Relaxed point defects in Sr6ZrO8 (Fm-3m)

Each is one defect in a periodic cell, named by the atoms that it adds and removes. Nearby atoms may have rearranged, and its site needn't be the most stable one. Unless it was free, the lattice is the bulk crystal's, which may come from another functional.

One interstitial H atom (HO32Sr24Zr4, net moment 1 μB), relaxed in r2SCAN with the lattice free:
61
Lattice="0 0 -10.1905 10.1415 0 0 0 -10.1905 0" pbc="T T T"
O 5.072 -5.094 -8.052
O 0.026 0.001 -8.093
Sr 5.068 -7.636 -7.653
Sr 2.514 -5.094 -7.658
Sr 7.63 -5.094 -7.671
Sr 5.068 -2.553 -7.653
Sr 2.525 0.001 -7.669
Sr 7.602 0.001 -7.726
Sr 10.135 -7.687 -7.601
O 2.536 -7.646 -7.642
O 7.597 -7.642 -7.647
O 2.536 -2.543 -7.642
O 7.597 -2.547 -7.647
Sr 10.135 -2.502 -7.601
O 10.139 -5.094 -7.247
O 5.076 0.001 -7.225
O 5.076 -8.063 -5.099
Sr 2.525 -7.619 -5.099
Sr 7.602 -7.563 -5.099
O 0.026 -7.195 -5.099
Zr 0.015 -5.094 -5.099
O 2.163 -5.094 -5.099
O 7.993 -5.094 -5.099
O 0.026 -2.993 -5.099
Sr 2.525 -2.57 -5.099
Sr 7.602 -2.626 -5.099
O 5.076 -2.126 -5.099
O 2.941 0.001 -5.099
Zr 4.968 0.001 -5.099
O 7.228 0.001 -5.099
H 8.255 0.001 -5.099
O 10.139 -5.094 -2.951
O 5.076 0.001 -2.972
Sr 10.135 -7.687 -2.596
O 2.536 -7.646 -2.555
O 7.597 -7.642 -2.551
O 2.536 -2.543 -2.555
O 7.597 -2.547 -2.551
Sr 10.135 -2.502 -2.596
Sr 5.068 -7.636 -2.545
Sr 2.514 -5.094 -2.54
Sr 7.63 -5.094 -2.526
Sr 5.068 -2.553 -2.545
Sr 2.525 0.001 -2.528
Sr 7.602 0.001 -2.472
O 5.072 -5.094 -2.146
O 0.026 0.001 -2.104
O 10.139 -8.042 -0.003
Sr 2.514 -7.631 -0.003
Sr 7.63 -7.617 -0.003
O 5.072 -7.237 -0.003
O 2.929 -5.094 -0.003
Zr 5.066 -5.094 -0.003
O 7.217 -5.094 -0.003
O 5.072 -2.952 -0.003
Sr 2.514 -2.558 -0.003
Sr 7.63 -2.572 -0.003
O 10.139 -2.147 -0.003
Zr 0.015 0.001 -0.003
O 2.163 0.001 -0.003
O 7.993 0.001 -0.003
